Relaxed structures: P3121 AlAsO4(10-12) on P3221 SiO2(10-11)

1 cell of AlAsO4(10-12) on 2 of SiO2(10-11), with [1-210] along [1-210]; the film is strained by −1.7% and −3.1% in the plane and +1.9% along its normal. The learned potential PET-MAD placed the film on the substrate, for up to three pairs of terminations. DFT then relaxed up to 6 Å on each side of the interface, with the rest of the substrate held and the rest of the film rigid, and the same atoms of each slab alone.

The interface (18 Al, 18 As, 144 O and 36 Si atoms), relaxed in r2SCAN+rVV10:
216
Lattice="4.874 0 0 0 13.6808 0 0 0 56" pbc="T T F"
O 4.256 2.595 7.118
O 1.819 9.435 7.118
Si 3.633 3.105 8.411
Si 1.196 9.945 8.411
O 3.651 4.836 8.61
O 1.214 11.677 8.61
O 2.072 2.795 8.798
O 4.509 9.635 8.798
Si 3.029 5.871 9.573
Si 0.592 12.712 9.573
O 1.151 0.482 9.669
O 3.588 7.322 9.669
O 4.458 2.668 9.806
O 2.021 9.509 9.806
Si 1.095 2.146 9.86
Si 3.532 8.986 9.86
O 1.733 5.514 10.415
O 4.17 12.354 10.415
O 1.631 2.411 11.367
O 4.068 9.251 11.367
Si 1.123 5.906 11.889
Si 3.56 12.747 11.889
O 3.544 0.659 11.993
O 4.487 5.304 11.984
O 1.107 7.499 11.993
O 2.05 12.145 11.984
Si 2.595 1.862 12.519
Si 0.158 8.702 12.519
O 2.075 5.252 13.005
O 4.512 12.092 13.005
O 3.544 3.045 13.064
O 1.107 9.886 13.064
Si 3.569 4.657 13.191
Si 1.132 11.497 13.191
O 1.675 1.264 13.7
O 4.112 8.105 13.7
O 4.112 5.041 14.659
O 1.675 11.881 14.659
Si 1.132 1.648 15.169
Si 3.569 8.488 15.169
O 1.107 3.26 15.295
O 3.544 10.1 15.295
O 4.529 1.033 15.364
O 2.092 7.874 15.364
Si 0.173 4.455 15.84
Si 2.61 11.295 15.84
O 2.092 1.036 16.317
O 4.529 7.876 16.317
O 1.107 5.65 16.385
O 3.544 12.49 16.385
Si 3.569 0.421 16.512
Si 1.132 7.262 16.512
O 4.112 3.869 17.022
O 1.675 10.709 17.022
O 4.112 0.805 17.98
O 1.675 7.645 17.98
Si 3.569 4.253 18.49
Si 1.132 11.093 18.49
O 3.544 5.864 18.617
O 1.107 12.705 18.617
O 2.092 3.638 18.685
O 4.529 10.478 18.685
Si 0.173 0.219 19.162
Si 2.61 7.059 19.162
O 4.529 3.641 19.639
O 2.092 10.481 19.639
O 1.107 1.414 19.707
O 3.544 8.255 19.707
Si 1.132 3.026 19.834
Si 3.569 9.866 19.834
O 1.675 6.474 20.344
O 4.112 13.314 20.344
O 1.675 3.41 21.302
O 4.112 10.25 21.302
Si 3.58 0.023 21.82
Si 1.131 6.847 21.817
O 3.547 1.633 21.931
O 1.093 8.462 21.937
O 4.534 6.215 21.993
O 2.11 13.074 22.023
Si 2.598 2.815 22.494
Si 0.17 9.661 22.487
O 3.525 4.013 23.046
O 2.106 6.259 22.959
O 1.111 10.853 23.03
O 4.544 13.087 22.963
Si 3.576 5.626 23.164
Si 1.142 12.465 23.166
O 1.651 2.192 23.643
O 4.111 9.087 23.677
O 4.149 6.044 24.607
O 1.672 12.829 24.647
Si 1.106 2.614 25.111
O 1.132 4.234 25.159
Si 3.595 9.459 25.157
O 4.504 1.997 25.322
O 3.567 11.076 25.282
O 2.136 8.814 25.384
Si 0.167 5.372 25.794
Si 2.641 12.282 25.815
O 2.056 2.008 26.26
O 4.572 8.866 26.299
O 1.095 6.583 26.388
O 3.516 13.486 26.399
Si 3.547 1.449 26.519
Si 1.142 8.184 26.491
O 4.118 4.686 26.889
O 1.692 11.552 26.965
O 4.038 1.863 27.975
O 1.638 8.651 27.997
Al 3.49 5.059 28.423
O 1.226 0.018 28.5
O 3.619 6.826 28.459
As 1.073 12.05 28.467
O 4.373 11.503 28.569
O 1.821 4.637 28.693
Al 0.12 1.185 29.219
As 2.625 7.924 29.194
O 1.881 11.338 29.741
O 4.3 4.48 29.871
O 3.587 9.1 29.87
O 1.161 2.337 30.011
As 1.021 4.005 30.023
Al 3.534 10.843 29.973
O 1.617 7.194 30.307
O 4.063 0.282 30.416
O 1.603 4.535 31.503
O 4.123 11.292 31.545
As 3.477 0.806 31.896
O 3.602 2.476 31.916
Al 1.054 7.644 31.903
O 1.176 9.386 31.917
O 1.894 0.293 32.049
O 4.267 7.172 32.122
Al 2.593 3.676 32.678
As 0.192 10.495 32.688
O 4.288 0.183 33.225
O 1.878 6.992 33.296
O 3.625 4.862 33.424
O 1.193 11.593 33.441
As 3.481 6.526 33.459
Al 1.058 13.341 33.452
O 4.079 9.721 33.799
O 1.622 2.83 33.868
O 1.646 0.132 35.022
O 4.06 7.022 34.956
As 1.042 3.328 35.363
O 1.19 4.992 35.4
Al 3.497 10.193 35.371
O 3.634 11.941 35.386
O 4.313 2.863 35.527
O 1.856 9.654 35.584
Al 0.174 6.192 36.148
As 2.621 13.032 36.147
O 1.852 2.726 36.71
O 4.315 9.523 36.768
O 3.63 0.443 36.913
Al 3.495 2.191 36.924
O 1.188 7.393 36.896
As 1.044 9.057 36.931
O 4.059 5.361 37.34
O 1.642 12.252 37.271
O 1.623 9.553 38.428
O 4.083 2.663 38.494
As 3.479 5.859 38.836
Al 1.06 12.724 38.843
O 1.197 0.791 38.858
O 3.627 7.523 38.872
O 1.876 5.394 38.999
O 4.293 12.185 39.056
As 0.184 1.882 39.62
Al 2.611 8.723 39.62
O 4.289 5.257 40.183
O 1.878 12.054 40.24
O 1.193 2.974 40.386
Al 1.058 4.722 40.396
O 3.625 9.924 40.368
As 3.481 11.588 40.404
O 4.079 1.102 40.743
O 1.622 7.892 40.812
O 4.06 12.084 41.9
O 1.646 5.194 41.966
Al 3.497 1.575 42.316
O 3.634 3.322 42.33
As 1.042 8.39 42.308
O 1.19 10.054 42.344
O 1.856 1.036 42.528
O 4.313 7.925 42.471
As 2.634 4.435 43.08
Al 0.117 11.185 43.095
O 1.829 7.764 43.65
O 3.613 5.559 43.823
O 1.179 12.396 43.792
As 1.098 0.365 43.855
O 4.311 0.901 43.891
Al 3.489 7.294 43.887
O 1.643 3.589 44.119
O 4.011 10.406 44.306
O 1.776 0.899 45.28
O 4.207 3.461 45.531
O 4.057 7.739 45.488
Al 0.967 4.058 45.664
Al 3.445 0.592 45.758
O 1.133 5.81 45.817
As 3.498 10.929 45.83
O 3.77 12.599 45.822
O 1.889 10.5 45.959
As 0.123 6.898 46.637
O 1.859 3.307 46.95
As 3.529 3.199 47.094
O 4.311 10.249 47.109
O 3.829 1.503 47.171
O 1.116 8.011 47.422
Al 1.111 9.816 47.428
O 4.238 4.266 48.119
O 1.872 10.345 48.863

The strained slab of P3121 AlAsO4(10-12) alone (18 Al, 18 As and 72 O atoms), relaxed in r2SCAN+rVV10:
108
Lattice="4.874 0 0 0 13.6808 0 0 0 35.84" pbc="T T F"
O 4.375 4.538 7.013
O 1.789 10.746 7.605
Al 3.536 5.106 8.393
O 3.565 6.885 8.382
O 1.873 4.635 8.719
As 1.097 11.758 8.681
O 1.386 13.463 8.654
O 4.303 11.645 8.871
As 2.54 8.029 9.116
O 4.309 4.412 9.876
O 1.328 2.333 10.048
As 1.045 4.001 10.001
O 3.574 9.091 9.978
Al 0.988 0.664 10.063
Al 3.414 10.836 10.118
O 1.781 11.445 10.239
O 1.683 7.158 10.338
O 4.21 0.336 10.576
O 1.558 4.524 11.526
O 4.076 11.318 11.682
O 1.865 0.345 11.946
Al 1.067 7.614 11.897
As 3.529 0.872 11.993
O 3.623 2.519 12.047
O 1.187 9.353 11.998
O 4.283 7.148 12.171
Al 2.552 3.737 12.707
As 0.198 10.476 12.714
O 4.263 0.213 13.345
O 1.879 6.991 13.333
O 3.626 4.861 13.461
As 3.482 6.525 13.497
O 1.194 11.593 13.479
Al 1.058 13.34 13.489
O 4.08 9.72 13.836
O 1.623 2.829 13.905
O 4.061 7.022 14.993
O 1.647 0.132 15.059
As 1.043 3.328 15.401
O 1.191 4.992 15.437
Al 3.498 10.193 15.408
O 3.635 11.941 15.423
O 4.314 2.863 15.564
O 1.857 9.654 15.621
Al 0.175 6.191 16.185
As 2.622 13.031 16.185
O 1.853 2.726 16.748
O 4.316 9.522 16.806
O 1.189 7.392 16.933
O 3.631 0.443 16.951
Al 3.496 2.191 16.962
As 1.045 9.056 16.969
O 1.643 12.251 17.308
O 4.06 5.36 17.377
O 4.084 2.663 18.531
O 1.624 9.553 18.465
O 1.198 0.791 18.895
As 3.48 5.859 18.873
O 3.628 7.523 18.909
Al 1.061 12.724 18.881
O 1.877 5.394 19.036
O 4.294 12.185 19.093
As 0.185 1.882 19.657
Al 2.612 8.722 19.658
O 4.29 5.257 20.22
O 1.879 12.053 20.278
O 1.194 2.974 20.423
Al 1.058 4.722 20.434
O 3.626 9.923 20.406
As 3.482 11.587 20.441
O 4.08 1.102 20.781
O 1.623 7.891 20.85
O 4.061 12.084 21.938
O 1.647 5.194 22.004
As 1.043 8.39 22.345
Al 3.498 1.574 22.353
O 3.635 3.322 22.368
O 1.191 10.054 22.382
O 4.314 7.925 22.509
O 1.857 1.035 22.566
As 2.635 4.435 23.117
Al 0.118 11.185 23.133
O 1.83 7.763 23.687
O 1.18 12.395 23.829
As 1.099 0.364 23.893
O 4.313 0.901 23.928
O 3.614 5.558 23.86
Al 3.49 7.294 23.924
O 1.644 3.588 24.156
O 4.012 10.406 24.343
O 1.777 0.899 25.317
O 4.058 7.739 25.526
O 4.207 3.461 25.568
Al 0.968 4.057 25.701
Al 3.446 0.592 25.796
O 1.134 5.81 25.854
As 3.499 10.929 25.867
O 3.771 12.599 25.86
O 1.891 10.499 25.996
As 0.124 6.898 26.675
O 1.859 3.306 26.987
As 3.53 3.199 27.131
O 4.312 10.248 27.146
O 3.83 1.502 27.209
O 1.117 8.011 27.459
Al 1.112 9.816 27.465
O 4.239 4.265 28.157
O 1.873 10.345 28.9

The interface (18 Al, 18 As, 144 O and 36 Si atoms), relaxed in r2SCAN+rVV10:
216
Lattice="4.874 0 0 0 13.6808 0 0 0 53.76" pbc="T T F"
O 3.217 0.142 6.606
O 0.78 6.982 6.606
O 3.18 5.485 6.752
O 0.743 12.325 6.752
Si 2.142 6.693 7.216
Si 4.579 13.533 7.216
O 1.702 3.316 7.337
O 4.139 10.157 7.337
Si 2.88 4.304 7.795
Si 0.443 11.144 7.795
O 0.51 1.047 7.95
O 2.947 7.887 7.95
Si 0.67 2.579 8.343
Si 3.107 9.419 8.343
O 4.133 3.442 8.36
O 1.696 10.282 8.36
O 1.983 5.482 8.794
O 4.42 12.323 8.794
O 1.455 2.608 9.792
O 3.892 9.449 9.792
O 3.413 0.697 10.163
Si 1.172 5.924 10.184
O 0.976 7.538 10.163
Si 3.609 12.764 10.184
O 4.59 5.261 10.386
O 2.153 12.101 10.386
Si 2.519 1.904 10.803
Si 0.082 8.745 10.803
O 3.544 3.045 11.381
O 2.13 5.372 11.36
O 1.107 9.886 11.381
O 4.567 12.213 11.36
Si 3.569 4.657 11.508
Si 1.132 11.497 11.508
O 1.675 1.264 12.018
O 4.112 8.105 12.018
O 4.112 5.041 12.976
O 1.675 11.881 12.976
Si 1.132 1.648 13.486
Si 3.569 8.488 13.486
O 1.107 3.26 13.613
O 3.544 10.1 13.613
O 4.529 1.033 13.681
O 2.092 7.874 13.681
Si 0.173 4.455 14.158
Si 2.61 11.295 14.158
O 2.092 1.036 14.634
O 4.529 7.876 14.634
O 1.107 5.65 14.703
O 3.544 12.49 14.703
Si 3.569 0.421 14.829
Si 1.132 7.262 14.829
O 4.112 3.869 15.339
O 1.675 10.709 15.339
O 4.112 0.805 16.298
O 1.675 7.645 16.298
Si 3.569 4.253 16.808
Si 1.132 11.093 16.808
O 3.544 5.864 16.934
O 1.107 12.705 16.934
O 2.092 3.638 17.003
O 4.529 10.478 17.003
Si 0.173 0.219 17.479
Si 2.61 7.059 17.479
O 1.107 1.414 18.024
O 4.529 3.641 17.956
O 3.544 8.255 18.024
O 2.092 10.481 17.956
Si 1.132 3.026 18.151
Si 3.569 9.866 18.151
O 1.675 6.474 18.661
O 4.112 13.314 18.661
O 1.675 3.41 19.619
O 4.112 10.25 19.619
Si 3.635 0.028 20.158
O 3.611 1.647 20.204
Si 1.232 6.883 20.169
O 1.192 8.499 20.197
O 4.663 6.281 20.548
O 2.177 13.119 20.492
Si 2.68 2.841 20.742
Si 0.232 9.671 20.752
O 3.617 4.026 21.284
O 2.214 6.298 21.312
O 1.144 10.869 21.308
O 4.61 13.135 21.305
Si 3.637 5.609 21.592
Si 1.172 12.46 21.577
O 1.735 2.276 21.916
O 4.154 9.049 21.888
O 1.547 12.696 23.132
O 3.975 5.764 23.181
O 2.011 8.765 23.288
Si 3.5 9.4 23.31
O 4.506 2.026 23.39
Si 1.14 2.6 23.36
O 3.465 10.985 23.576
O 1.133 4.181 23.698
Si 0.218 5.369 24.288
Si 2.62 12.185 24.256
O 4.461 8.743 24.438
O 3.658 13.423 24.428
Si 3.598 1.325 24.518
O 2.09 1.88 24.453
O 1.114 6.651 24.573
Si 1.127 8.271 24.558
O 4.51 4.776 25.74
O 2.01 11.785 25.675
O 1.881 8.839 25.843
O 4.283 1.824 25.93
O 2.571 6.285 26.8
Al 2.774 8.002 27.024
O 4.822 13.024 26.971
O 1.808 1.383 27.133
As 0.203 0.96 27.167
As 3.704 5.154 27.209
O 4.476 8.213 27.221
Al 1.284 11.9 27.228
O 2.834 3.847 27.743
O 0.382 10.636 28.042
Al 2.746 2.229 28.353
O 4.73 5.692 28.423
As 0.445 9.016 28.426
O 4.336 1.54 28.543
O 2.01 8.435 28.542
O 2.205 12.671 28.551
O 2.01 1.893 29.868
O 4.612 8.639 29.89
Al 0.167 5.435 30.146
As 2.643 12.255 30.111
O 2.458 10.594 30.231
O 4.859 3.707 30.264
O 4.238 12.694 30.348
O 1.838 5.875 30.408
As 1.002 2.603 30.988
Al 3.486 9.411 30.972
O 1.821 12.97 31.391
O 4.221 6.077 31.578
O 0.032 1.476 31.724
As 2.618 6.543 31.741
O 2.474 8.207 31.706
Al 0.168 13.409 31.734
O 2.02 3.348 32.081
O 4.477 10.239 32.15
O 2.039 6.046 33.238
O 4.453 12.937 33.304
As 0.183 9.74 33.646
O 2.465 1.127 33.668
Al 2.602 2.875 33.653
O 0.035 8.076 33.682
O 1.787 10.206 33.809
O 4.243 3.414 33.866
As 3.478 0.037 34.43
Al 1.051 6.877 34.43
O 4.247 10.342 34.993
O 1.784 3.546 35.05
As 0.181 4.012 35.214
O 0.037 5.676 35.178
Al 2.605 10.878 35.206
O 2.469 12.625 35.196
O 4.457 0.817 35.553
O 2.04 7.708 35.622
O 4.476 3.515 36.71
O 2.016 10.405 36.776
Al 0.165 0.344 37.126
As 2.62 7.209 37.118
O 0.028 12.277 37.14
O 2.472 5.545 37.154
O 1.806 0.883 37.338
O 4.224 7.675 37.281
Al 3.488 4.346 37.903
As 1.041 11.187 37.902
O 4.221 1.015 38.523
O 1.81 7.811 38.465
As 2.618 1.481 38.686
O 2.474 3.145 38.651
Al 0.168 8.347 38.679
O 0.032 10.094 38.668
O 2.02 11.966 39.026
O 4.477 5.177 39.094
O 2.039 0.984 40.182
O 4.453 7.874 40.248
O 0.035 3.014 40.627
As 0.183 4.678 40.59
O 2.465 9.746 40.612
Al 2.602 11.494 40.598
O 1.787 5.144 40.754
O 4.243 12.033 40.811
Al 1.108 1.884 41.378
As 3.465 8.634 41.362
O 4.27 5.305 41.932
O 0.046 0.673 42.074
O 2.486 7.51 42.105
As 0.127 12.704 42.138
Al 2.61 5.774 42.169
O 1.788 12.168 42.173
O 4.456 9.48 42.401
O 2.088 2.663 42.588
O 4.323 12.169 43.562
O 2.042 5.329 43.771
O 1.893 9.607 43.813
Al 0.259 9.011 43.946
Al 2.654 12.476 44.04
O 2.329 0.47 44.105
As 2.601 2.14 44.112
O 0.093 7.258 44.099
O 4.21 2.569 44.241
As 1.102 6.17 44.92
O 4.241 9.762 45.232
O 1.788 2.82 45.392
As 2.571 9.87 45.376
O 2.27 11.566 45.453
Al 0.114 3.253 45.71
O 0.109 5.057 45.704
O 1.861 8.803 46.401
O 4.228 2.723 47.145
